Relaxed structures from a DFT study of an adlayer of Cp on Si-terminated TiSi(210) (axes b < c < a)

They can include metastable forms and reference structures, such as a clean host or a free molecule. Learned potentials proposed many of the starting structures, and made any amorphous part.

A slab (C15H15Si64Ti64), relaxed in rev-vdW-DF2 with the first 72 atoms held:
158
Lattice="13.9654 0 0 -0.3216 13.9617 0 0 0 27.5" pbc="T T F"
Si 6.966 1.031 6
Si 13.211 1.752 6
Si 3.394 4.522 6
Si 9.639 5.242 6
Si -0.178 8.012 6
Si 6.067 8.733 6
Si 10.216 11.503 6
Si 2.496 12.223 6
Ti 4.547 0.161 6.142
Ti 8.825 2.804 6.142
Ti 0.975 3.652 6.142
Ti 5.253 6.295 6.142
Ti 11.369 7.142 6.142
Ti 1.682 9.785 6.142
Ti 7.797 10.633 6.142
Ti 12.075 13.275 6.142
Ti 1.365 0.478 6.636
Ti 5.644 3.121 6.636
Ti 11.759 3.969 6.636
Ti 2.072 6.612 6.636
Ti 8.187 7.459 6.636
Ti 12.466 10.102 6.636
Ti 4.616 10.95 6.636
Ti 8.894 13.593 6.636
Si 10.945 1.531 6.778
Si 3.225 2.251 6.778
Si 7.373 5.021 6.778
Si 13.618 5.742 6.778
Si 3.802 8.511 6.778
Si 10.047 9.232 6.778
Si 0.23 12.002 6.778
Si 6.475 12.723 6.778
Si 1.505 2.589 8.426
Si 7.75 3.309 8.426
Si 11.899 6.079 8.426
Si 4.179 6.8 8.426
Si 8.327 9.57 8.426
Si 0.607 10.29 8.426
Si 4.755 13.06 8.426
Si 11.001 13.781 8.426
Ti 6.936 0.871 8.568
Ti 13.052 1.719 8.568
Ti 3.365 4.362 8.568
Ti 9.48 5.209 8.568
Ti 13.758 7.852 8.568
Ti 5.908 8.7 8.568
Ti 10.186 11.343 8.568
Ti 2.336 12.19 8.568
Ti 3.755 1.188 9.062
Ti 9.87 2.036 9.062
Ti 0.183 4.679 9.062
Ti 6.298 5.526 9.062
Ti 10.577 8.169 9.062
Ti 2.727 9.017 9.062
Ti 7.005 11.66 9.062
Ti 13.12 12.507 9.062
Si 1.336 0.318 9.204
Si 5.484 3.088 9.204
Si 11.73 3.809 9.204
Si 1.913 6.579 9.204
Si 8.158 7.299 9.204
Si 12.306 10.069 9.204
Si 4.586 10.79 9.204
Si 8.735 13.559 9.204
Si 13.582 0.656 10.852
Si 5.862 1.377 10.852
Si 10.01 4.146 10.852
Si 2.29 4.867 10.852
Si 6.438 7.637 10.852
Si 12.683 8.357 10.852
Si 2.866 11.127 10.852
Si 9.112 11.848 10.852
Ti 7.583 3.271 11.012
Ti 11.867 5.914 11.006
Ti 8.3 9.4 11.032
Ti 0.439 10.257 11.004
Ti 4.729 12.897 11.036
Ti 1.447 2.447 11.053
Ti 4.033 6.748 11.062
Ti 10.849 13.728 11.065
Ti 7.972 0.106 11.507
Ti 12.261 2.755 11.486
Ti 4.42 3.609 11.481
Ti 8.716 6.241 11.464
Ti 0.841 7.116 11.462
Ti 5.114 9.725 11.514
Ti 11.242 10.578 11.482
Ti 1.569 13.223 11.457
Si 3.623 1.131 11.608
Si 9.797 1.906 11.619
Si 10.46 8.097 11.613
Si 2.667 8.893 11.616
Si 6.876 11.591 11.624
Si 0.027 4.676 11.76
Si 6.297 5.377 11.768
Si 13.113 12.355 11.766
Ti 2.202 4.855 13.35
Ti 2.865 11.004 13.346
Ti 8.99 11.852 13.347
Ti 13.548 0.579 13.351
Ti 5.71 1.353 13.351
Ti 9.992 4.001 13.351
Ti 6.414 7.552 13.365
Ti 12.538 8.35 13.352
Si 8.148 2.207 13.477
Si 10.784 6.463 13.474
Si 1.021 9.194 13.464
Si 7.19 10.007 13.536
Si 3.614 13.475 13.533
Si 0.371 3.042 13.565
Si 4.644 5.69 13.573
Si 11.459 12.663 13.571
Ti 10.4 0.794 13.748
Ti 2.488 1.698 13.736
Ti 9.307 8.67 13.722
Ti 3.276 7.802 13.75
Ti 5.767 12.208 13.762
Si 1.321 13.219 14.045
Si 12.053 2.642 14.098
Si 4.296 3.396 14.094
Si 8.494 6.239 14.062
Si 0.855 6.906 14.055
Si 11.104 10.374 14.092
Si 4.919 9.706 14.193
Si 7.624 13.899 14.183
Ti 13.659 11.216 14.449
Ti 6.845 4.241 14.461
Ti 12.855 5.211 14.453
H 6.217 1.908 16.393
H 8.772 2.75 16.406
C 6.547 2.944 16.437
H 10.653 4.314 16.429
H 11.178 6.965 16.411
H 1.3 9.352 16.38
C 0.585 10.169 16.44
C 7.894 3.389 16.452
C 11.636 4.776 16.453
C 11.915 6.166 16.457
H 12.568 9.125 16.474
C 13.139 10.049 16.473
C 0.914 11.545 16.517
H 13.002 3.004 16.641
C 5.709 4.091 16.555
C 12.875 4.079 16.552
C 7.887 4.804 16.576
C -0.05 5.039 16.601
C 6.537 5.24 16.623
C 13.321 6.328 16.556
H -0.115 7.271 16.644
C 12.589 11.361 16.571
H 1.92 11.954 16.562
C 13.664 12.284 16.592
H 4.627 4.088 16.655
H 1.014 4.829 16.677
H 8.758 5.444 16.679
H 6.202 6.27 16.712
H 11.536 11.61 16.663
H 13.576 13.364 16.674

A slab (C15H15Si64Ti64), relaxed in rev-vdW-DF2 with the first 72 atoms held:
158
Lattice="13.9654 0 0 -0.3216 13.9617 0 0 0 27.5" pbc="T T F"
Si 6.966 1.031 6
Si 13.211 1.752 6
Si 3.394 4.522 6
Si 9.639 5.242 6
Si -0.178 8.012 6
Si 6.067 8.733 6
Si 10.216 11.503 6
Si 2.496 12.223 6
Ti 4.547 0.161 6.142
Ti 8.825 2.804 6.142
Ti 0.975 3.652 6.142
Ti 5.253 6.295 6.142
Ti 11.369 7.142 6.142
Ti 1.682 9.785 6.142
Ti 7.797 10.633 6.142
Ti 12.075 13.275 6.142
Ti 1.365 0.478 6.636
Ti 5.644 3.121 6.636
Ti 11.759 3.969 6.636
Ti 2.072 6.612 6.636
Ti 8.187 7.459 6.636
Ti 12.466 10.102 6.636
Ti 4.616 10.95 6.636
Ti 8.894 13.593 6.636
Si 10.945 1.531 6.778
Si 3.225 2.251 6.778
Si 7.373 5.021 6.778
Si 13.618 5.742 6.778
Si 3.802 8.511 6.778
Si 10.047 9.232 6.778
Si 0.23 12.002 6.778
Si 6.475 12.723 6.778
Si 1.505 2.589 8.426
Si 7.75 3.309 8.426
Si 11.899 6.079 8.426
Si 4.179 6.8 8.426
Si 8.327 9.57 8.426
Si 0.607 10.29 8.426
Si 4.755 13.06 8.426
Si 11.001 13.781 8.426
Ti 6.936 0.871 8.568
Ti 13.052 1.719 8.568
Ti 3.365 4.362 8.568
Ti 9.48 5.209 8.568
Ti 13.758 7.852 8.568
Ti 5.908 8.7 8.568
Ti 10.186 11.343 8.568
Ti 2.336 12.19 8.568
Ti 3.755 1.188 9.062
Ti 9.87 2.036 9.062
Ti 0.183 4.679 9.062
Ti 6.298 5.526 9.062
Ti 10.577 8.169 9.062
Ti 2.727 9.017 9.062
Ti 7.005 11.66 9.062
Ti 13.12 12.507 9.062
Si 1.336 0.318 9.204
Si 5.484 3.088 9.204
Si 11.73 3.809 9.204
Si 1.913 6.579 9.204
Si 8.158 7.299 9.204
Si 12.306 10.069 9.204
Si 4.586 10.79 9.204
Si 8.735 13.559 9.204
Si 13.582 0.656 10.852
Si 5.862 1.377 10.852
Si 10.01 4.146 10.852
Si 2.29 4.867 10.852
Si 6.438 7.637 10.852
Si 12.683 8.357 10.852
Si 2.866 11.127 10.852
Si 9.112 11.848 10.852
Ti 1.479 2.426 11.036
Ti 4.011 6.761 11.011
Ti 8.295 9.405 11.006
Ti 4.728 12.891 11.031
Ti 10.832 13.747 11.004
Ti 7.6 3.256 11.065
Ti 11.841 5.937 11.053
Ti 0.461 10.239 11.062
Ti 7.992 0.107 11.483
Ti 12.285 2.752 11.456
Ti 4.401 3.597 11.506
Ti 8.689 6.245 11.486
Ti 0.848 7.1 11.482
Ti 5.144 9.731 11.464
Ti 11.235 10.607 11.462
Ti 1.542 13.215 11.514
Si 3.626 1.12 11.624
Si 0.052 4.621 11.608
Si 6.226 5.396 11.619
Si 6.888 11.588 11.612
Si 13.061 12.384 11.617
Si 9.864 1.884 11.767
Si 10.42 8.167 11.761
Si 2.725 8.867 11.768
Ti 13.579 0.533 13.347
Ti 5.741 1.38 13.348
Ti 9.976 4.07 13.351
Ti 2.139 4.844 13.351
Ti 6.42 7.491 13.351
Ti 12.596 8.345 13.35
Ti 2.841 11.043 13.365
Ti 8.966 11.839 13.351
Si 0.365 3.004 13.532
Si 4.578 5.695 13.474
Si 7.21 9.954 13.471
Si 11.414 12.685 13.466
Si 3.617 13.498 13.537
Si 8.211 2.191 13.573
Si 10.764 6.534 13.568
Si 1.073 9.181 13.574
Ti 6.829 4.284 13.747
Ti 12.882 5.189 13.736
Ti 5.735 12.161 13.721
Ti 2.517 1.737 13.762
Ti 13.669 11.293 13.752
Si 12.037 2.748 14.041
Si 8.482 6.131 14.1
Si 0.725 6.887 14.095
Si 4.92 9.73 14.061
Si 11.247 10.395 14.054
Si 7.534 13.864 14.096
Si 4.374 3.427 14.183
Si 1.347 13.197 14.193
Ti 10.41 0.745 14.454
Ti 3.276 7.729 14.46
Ti 9.277 8.704 14.453
H 2.634 5.396 16.39
H 5.197 6.214 16.397
C 2.974 6.429 16.434
C 4.325 6.862 16.446
H 7.125 7.697 16.446
H 7.498 10.373 16.402
H 11.556 12.73 16.383
C 10.91 13.603 16.444
C 11.674 0.986 16.5
H 12.711 1.311 16.525
C 8.08 8.214 16.462
C 8.279 9.617 16.454
C 9.672 9.863 16.546
H 8.851 12.725 16.522
C 9.495 13.599 16.501
C 9.377 0.991 16.588
C 10.524 1.822 16.589
H 9.548 6.524 16.646
C 2.147 7.584 16.557
C 9.359 7.59 16.559
C 4.332 8.276 16.572
C 10.342 8.61 16.6
C 2.987 8.725 16.624
H 10.144 10.837 16.623
H 8.348 1.326 16.68
H 10.524 2.905 16.669
H 1.065 7.59 16.658
H 11.415 8.462 16.678
H 5.211 8.906 16.673
H 2.661 9.758 16.716

A slab (C15H15Si64Ti64), relaxed in rev-vdW-DF2 with the first 72 atoms held:
158
Lattice="13.9654 0 0 -0.3216 13.9617 0 0 0 27.5" pbc="T T F"
Si 6.966 1.031 6
Si 13.211 1.752 6
Si 3.394 4.522 6
Si 9.639 5.242 6
Si -0.178 8.012 6
Si 6.067 8.733 6
Si 10.216 11.503 6
Si 2.496 12.223 6
Ti 4.547 0.161 6.142
Ti 8.825 2.804 6.142
Ti 0.975 3.652 6.142
Ti 5.253 6.295 6.142
Ti 11.369 7.142 6.142
Ti 1.682 9.785 6.142
Ti 7.797 10.633 6.142
Ti 12.075 13.275 6.142
Ti 1.365 0.478 6.636
Ti 5.644 3.121 6.636
Ti 11.759 3.969 6.636
Ti 2.072 6.612 6.636
Ti 8.187 7.459 6.636
Ti 12.466 10.102 6.636
Ti 4.616 10.95 6.636
Ti 8.894 13.593 6.636
Si 10.945 1.531 6.778
Si 3.225 2.251 6.778
Si 7.373 5.021 6.778
Si 13.618 5.742 6.778
Si 3.802 8.511 6.778
Si 10.047 9.232 6.778
Si 0.23 12.002 6.778
Si 6.475 12.723 6.778
Si 1.505 2.589 8.426
Si 7.75 3.309 8.426
Si 11.899 6.079 8.426
Si 4.179 6.8 8.426
Si 8.327 9.57 8.426
Si 0.607 10.29 8.426
Si 4.755 13.06 8.426
Si 11.001 13.781 8.426
Ti 6.936 0.871 8.568
Ti 13.052 1.719 8.568
Ti 3.365 4.362 8.568
Ti 9.48 5.209 8.568
Ti 13.758 7.852 8.568
Ti 5.908 8.7 8.568
Ti 10.186 11.343 8.568
Ti 2.336 12.19 8.568
Ti 3.755 1.188 9.062
Ti 9.87 2.036 9.062
Ti 0.183 4.679 9.062
Ti 6.298 5.526 9.062
Ti 10.577 8.169 9.062
Ti 2.727 9.017 9.062
Ti 7.005 11.66 9.062
Ti 13.12 12.507 9.062
Si 1.336 0.318 9.204
Si 5.484 3.088 9.204
Si 11.73 3.809 9.204
Si 1.913 6.579 9.204
Si 8.158 7.299 9.204
Si 12.306 10.069 9.204
Si 4.586 10.79 9.204
Si 8.735 13.559 9.204
Si 13.582 0.656 10.852
Si 5.862 1.377 10.852
Si 10.01 4.146 10.852
Si 2.29 4.867 10.852
Si 6.438 7.637 10.852
Si 12.683 8.357 10.852
Si 2.866 11.127 10.852
Si 9.112 11.848 10.852
Ti 7.587 3.281 11.037
Ti 11.858 5.911 11.016
Ti 4.011 6.753 11.007
Ti 4.715 12.891 11.009
Ti 10.838 13.74 11.026
Ti 1.451 2.446 11.078
Ti 8.275 9.424 11.063
Ti 0.469 10.231 11.066
Ti 7.991 0.135 11.446
Ti 0.88 7.137 11.416
Ti 5.166 9.762 11.426
Ti 12.274 2.761 11.478
Ti 4.403 3.584 11.507
Ti 8.682 6.228 11.5
Ti 11.224 10.568 11.512
Ti 1.548 13.206 11.512
Si 3.621 1.119 11.625
Si 9.813 1.913 11.608
Si 6.23 5.394 11.611
Si 10.437 8.1 11.617
Si 13.063 12.361 11.623
Si 0.031 4.688 11.789
Si 2.739 8.867 11.764
Si 6.861 11.663 11.765
Ti 13.589 0.523 13.34
Ti 5.732 1.366 13.342
Ti 6.428 7.512 13.335
Ti 12.537 8.347 13.337
Ti 9.985 3.994 13.361
Ti 2.189 4.808 13.392
Si 4.621 5.668 13.434
Ti 2.804 11.011 13.369
Ti 9.03 11.795 13.359
Si 8.187 2.174 13.531
Si 10.754 6.473 13.459
Si 11.466 12.64 13.535
Si 3.633 13.454 13.471
Si 0.36 3.014 13.609
Si 1.044 9.116 13.569
Si 7.173 9.996 13.571
Ti 10.389 0.75 13.715
Ti 6.863 4.292 13.742
Ti 2.524 1.722 13.772
Ti 9.324 8.694 13.751
Ti 13.699 11.265 13.772
Si 0.579 6.766 13.911
Si 4.857 9.578 13.951
Si 7.661 13.832 14.021
Si 12.053 2.573 14.087
Si 4.407 3.399 14.18
Si 8.486 6.208 14.16
Si 11.205 10.37 14.195
Si 1.374 13.187 14.192
Ti 3.2 7.62 14.382
Ti 5.705 12.174 14.412
Ti 12.646 5.102 14.569
H 2.62 5.134 16.116
C 2.91 6.182 16.22
H 5.148 6.059 16.268
H 10.494 6.562 16.332
C 4.246 6.66 16.326
H 10.403 3.875 16.362
C 2.041 7.296 16.414
C 4.61 13.005 16.407
H 3.718 13.622 16.362
H 6.571 0.558 16.489
C 11.301 4.485 16.454
C 11.345 5.899 16.454
H 0.964 7.273 16.483
H 3.762 10.949 16.472
C 6 11.181 16.539
C 4.636 11.59 16.455
C 6.806 12.344 16.541
C 5.944 13.476 16.458
C 4.196 8.054 16.565
C 2.834 8.451 16.604
H 6.382 10.168 16.625
H 7.889 12.365 16.621
C 12.627 4.007 16.672
C 12.684 6.303 16.652
H 13.008 7.339 16.72
H 5.056 8.689 16.738
H 12.929 2.969 16.781
C 13.483 5.131 16.787
H 2.445 9.45 16.781
H 0.582 5.091 16.99

A slab (C15H15Si64Ti64), relaxed in rev-vdW-DF2 with the first 72 atoms held:
158
Lattice="13.9654 0 0 -0.3216 13.9617 0 0 0 27.5" pbc="T T F"
Si 6.966 1.031 6
Si 13.211 1.752 6
Si 3.394 4.522 6
Si 9.639 5.242 6
Si -0.178 8.012 6
Si 6.067 8.733 6
Si 10.216 11.503 6
Si 2.496 12.223 6
Ti 4.547 0.161 6.142
Ti 8.825 2.804 6.142
Ti 0.975 3.652 6.142
Ti 5.253 6.295 6.142
Ti 11.369 7.142 6.142
Ti 1.682 9.785 6.142
Ti 7.797 10.633 6.142
Ti 12.075 13.275 6.142
Ti 1.365 0.478 6.636
Ti 5.644 3.121 6.636
Ti 11.759 3.969 6.636
Ti 2.072 6.612 6.636
Ti 8.187 7.459 6.636
Ti 12.466 10.102 6.636
Ti 4.616 10.95 6.636
Ti 8.894 13.593 6.636
Si 10.945 1.531 6.778
Si 3.225 2.251 6.778
Si 7.373 5.021 6.778
Si 13.618 5.742 6.778
Si 3.802 8.511 6.778
Si 10.047 9.232 6.778
Si 0.23 12.002 6.778
Si 6.475 12.723 6.778
Si 1.505 2.589 8.426
Si 7.75 3.309 8.426
Si 11.899 6.079 8.426
Si 4.179 6.8 8.426
Si 8.327 9.57 8.426
Si 0.607 10.29 8.426
Si 4.755 13.06 8.426
Si 11.001 13.781 8.426
Ti 6.936 0.871 8.568
Ti 13.052 1.719 8.568
Ti 3.365 4.362 8.568
Ti 9.48 5.209 8.568
Ti 13.758 7.852 8.568
Ti 5.908 8.7 8.568
Ti 10.186 11.343 8.568
Ti 2.336 12.19 8.568
Ti 3.755 1.188 9.062
Ti 9.87 2.036 9.062
Ti 0.183 4.679 9.062
Ti 6.298 5.526 9.062
Ti 10.577 8.169 9.062
Ti 2.727 9.017 9.062
Ti 7.005 11.66 9.062
Ti 13.12 12.507 9.062
Si 1.336 0.318 9.204
Si 5.484 3.088 9.204
Si 11.73 3.809 9.204
Si 1.913 6.579 9.204
Si 8.158 7.299 9.204
Si 12.306 10.069 9.204
Si 4.586 10.79 9.204
Si 8.735 13.559 9.204
Si 13.582 0.656 10.852
Si 5.862 1.377 10.852
Si 10.01 4.146 10.852
Si 2.29 4.867 10.852
Si 6.438 7.637 10.852
Si 12.683 8.357 10.852
Si 2.866 11.127 10.852
Si 9.112 11.848 10.852
Ti 1.478 2.414 11.008
Ti 7.589 3.277 11.026
Ti 11.871 5.91 11.04
Ti 4.006 6.772 11.033
Ti 0.44 10.246 11.011
Ti 4.697 12.917 11.042
Ti 8.272 9.422 11.057
Ti 10.867 13.718 11.063
Ti 1.597 13.247 11.444
Ti 7.989 0.135 11.453
Ti 12.264 2.74 11.498
Ti 4.419 3.615 11.458
Ti 8.688 6.23 11.504
Ti 0.832 7.08 11.508
Ti 5.116 9.735 11.481
Ti 11.242 10.585 11.481
Si 9.822 1.9 11.614
Si 0.062 4.608 11.613
Si 6.235 5.402 11.614
Si 10.444 8.098 11.615
Si 2.649 8.891 11.619
Si 3.62 1.181 11.79
Si 6.844 11.657 11.759
Si 13.13 12.351 11.771
Ti 10.008 4.015 13.349
Ti 2.168 4.848 13.35
Ti 6.429 7.514 13.347
Ti 2.85 10.984 13.345
Ti 9.03 11.808 13.345
Ti 13.554 0.54 13.371
Ti 5.793 1.342 13.357
Si 0.371 2.991 13.425
Ti 12.537 8.316 13.353
Si 8.217 2.183 13.537
Si 4.629 5.671 13.529
Si 10.759 6.479 13.538
Si 1.015 9.172 13.478
Si 7.195 9.993 13.544
Si 11.474 12.645 13.595
Si 3.648 13.463 13.585
Ti 6.853 4.29 13.739
Ti 12.914 5.213 13.742
Ti 3.263 7.762 13.733
Ti 9.31 8.662 13.746
Ti 10.451 0.811 13.755
Si 4.438 3.365 14.036
Si 1.327 13.083 13.99
Si 7.69 13.849 14.037
Si 4.908 9.608 14.095
Si 11.113 10.357 14.099
Si 12.083 2.724 14.17
Si 8.489 6.184 14.184
Si 0.816 6.888 14.173
Ti 2.422 1.758 14.427
Ti 13.631 11.129 14.534
Ti 5.766 12.137 14.484
H 0.227 3.238 16.2
C 1.147 2.673 16.316
H 13.348 8.625 16.337
C 2.449 3.218 16.389
H 2.7 4.277 16.364
C 13.509 9.697 16.433
H 1.778 9.868 16.399
H 5.167 0.278 16.518
H 0.395 0.582 16.47
C 1.237 1.269 16.453
C 0.806 10.351 16.474
H 3.487 11.874 16.496
C 4.564 12.009 16.514
C 5.271 13.244 16.529
C 2.61 0.939 16.637
C 3.359 2.142 16.597
C 12.503 10.685 16.609
C 5.524 10.961 16.566
H 7.762 11.006 16.627
C 6.818 11.545 16.593
C 6.658 12.951 16.592
H 5.31 9.9 16.664
H 11.438 10.501 16.712
C 0.571 11.737 16.671
C 13.136 11.947 16.736
H 7.455 13.682 16.683
H 4.429 2.244 16.754
H 1.329 12.497 16.804
H 2.697 13.918 16.837
H 12.625 12.897 16.88

A slab (C20H20Si64Ti64), relaxed in rev-vdW-DF2 with the first 72 atoms held:
168
Lattice="13.9654 0 0 -0.3216 13.9617 0 0 0 27.5" pbc="T T F"
Si 6.966 1.031 6
Si 13.211 1.752 6
Si 3.394 4.522 6
Si 9.639 5.242 6
Si -0.178 8.012 6
Si 6.067 8.733 6
Si 10.216 11.503 6
Si 2.496 12.223 6
Ti 4.547 0.161 6.142
Ti 8.825 2.804 6.142
Ti 0.975 3.652 6.142
Ti 5.253 6.295 6.142
Ti 11.369 7.142 6.142
Ti 1.682 9.785 6.142
Ti 7.797 10.633 6.142
Ti 12.075 13.275 6.142
Ti 1.365 0.478 6.636
Ti 5.644 3.121 6.636
Ti 11.759 3.969 6.636
Ti 2.072 6.612 6.636
Ti 8.187 7.459 6.636
Ti 12.466 10.102 6.636
Ti 4.616 10.95 6.636
Ti 8.894 13.593 6.636
Si 10.945 1.531 6.778
Si 3.225 2.251 6.778
Si 7.373 5.021 6.778
Si 13.618 5.742 6.778
Si 3.802 8.511 6.778
Si 10.047 9.232 6.778
Si 0.23 12.002 6.778
Si 6.475 12.723 6.778
Si 1.505 2.589 8.426
Si 7.75 3.309 8.426
Si 11.899 6.079 8.426
Si 4.179 6.8 8.426
Si 8.327 9.57 8.426
Si 0.607 10.29 8.426
Si 4.755 13.06 8.426
Si 11.001 13.781 8.426
Ti 6.936 0.871 8.568
Ti 13.052 1.719 8.568
Ti 3.365 4.362 8.568
Ti 9.48 5.209 8.568
Ti 13.758 7.852 8.568
Ti 5.908 8.7 8.568
Ti 10.186 11.343 8.568
Ti 2.336 12.19 8.568
Ti 3.755 1.188 9.062
Ti 9.87 2.036 9.062
Ti 0.183 4.679 9.062
Ti 6.298 5.526 9.062
Ti 10.577 8.169 9.062
Ti 2.727 9.017 9.062
Ti 7.005 11.66 9.062
Ti 13.12 12.507 9.062
Si 1.336 0.318 9.204
Si 5.484 3.088 9.204
Si 11.73 3.809 9.204
Si 1.913 6.579 9.204
Si 8.158 7.299 9.204
Si 12.306 10.069 9.204
Si 4.586 10.79 9.204
Si 8.735 13.559 9.204
Si 13.582 0.656 10.852
Si 5.862 1.377 10.852
Si 10.01 4.146 10.852
Si 2.29 4.867 10.852
Si 6.438 7.637 10.852
Si 12.683 8.357 10.852
Si 2.866 11.127 10.852
Si 9.112 11.848 10.852
Ti 7.587 3.273 11.007
Ti 11.867 5.915 11.007
Ti 0.443 10.254 11.007
Ti 4.723 12.896 11.007
Ti 1.454 2.442 11.056
Ti 4.033 6.745 11.056
Ti 8.276 9.423 11.056
Ti 10.855 13.726 11.056
Ti 7.984 0.135 11.462
Ti 12.267 2.757 11.482
Ti 4.42 3.601 11.482
Ti 8.72 6.239 11.462
Ti 0.84 7.116 11.462
Ti 5.123 9.738 11.482
Ti 11.242 10.582 11.482
Ti 1.576 13.22 11.462
Si 3.631 1.124 11.611
Si 9.808 1.91 11.611
Si 10.452 8.105 11.611
Si 2.665 8.891 11.611
Si 0.029 4.676 11.76
Si 6.299 5.372 11.76
Si 6.851 11.657 11.76
Si 13.121 12.353 11.76
Ti 13.567 0.571 13.351
Ti 5.715 1.364 13.351
Ti 10.001 4 13.351
Ti 2.205 4.85 13.351
Ti 6.423 7.551 13.351
Ti 12.537 8.345 13.351
Ti 2.857 10.98 13.351
Ti 9.027 11.831 13.351
Si 8.156 2.21 13.478
Si 10.79 6.46 13.478
Si 1.012 9.191 13.478
Si 3.646 13.44 13.478
Si 0.375 3.035 13.562
Si 4.65 5.681 13.562
Si 7.197 10.016 13.562
Si 11.472 12.662 13.562
Ti 10.397 0.785 13.731
Ti 2.492 1.686 13.731
Ti 3.253 7.766 13.731
Ti 9.314 8.667 13.731
Si 12.057 2.627 14.092
Si 4.295 3.388 14.091
Si 8.501 6.236 14.058
Si 0.842 6.897 14.058
Si 4.913 9.607 14.092
Si 11.116 10.369 14.091
Si 1.357 13.217 14.058
Si 7.663 13.878 14.058
Ti 6.839 4.249 14.456
Ti 12.859 5.191 14.455
Ti 13.661 11.23 14.456
Ti 5.715 12.171 14.455
H 4.521 0.069 16.431
H 6.145 1.972 16.412
H 8.729 2.775 16.434
C 6.501 2.997 16.448
H 10.595 4.45 16.409
C 11.612 4.828 16.446
H 11.343 7.05 16.431
H 12.969 8.952 16.412
H 1.586 9.756 16.433
C 13.324 9.977 16.447
H 3.451 11.43 16.409
C 4.468 11.808 16.446
C 7.855 3.422 16.471
C 12.787 4.027 16.543
C 5.676 4.154 16.543
C 12.009 6.191 16.469
C 0.713 10.403 16.471
C 5.643 11.008 16.543
C 12.499 11.134 16.543
C 4.865 13.171 16.469
H 12.822 2.945 16.629
H 4.594 4.167 16.629
C 7.863 4.838 16.577
C -0.06 4.894 16.605
C 6.519 5.292 16.604
C 13.424 6.228 16.576
H 5.678 9.926 16.629
H 11.416 11.146 16.629
C 0.72 11.819 16.577
C 6.762 11.876 16.605
C 13.341 12.272 16.604
C 6.28 13.21 16.576
H 7.215 0.137 16.678
H 0.983 4.592 16.675
H 8.739 5.471 16.679
H 6.196 6.327 16.673
H 0.072 7.117 16.679
H 7.804 11.574 16.675
H 1.595 12.452 16.679
H 13.017 13.307 16.674
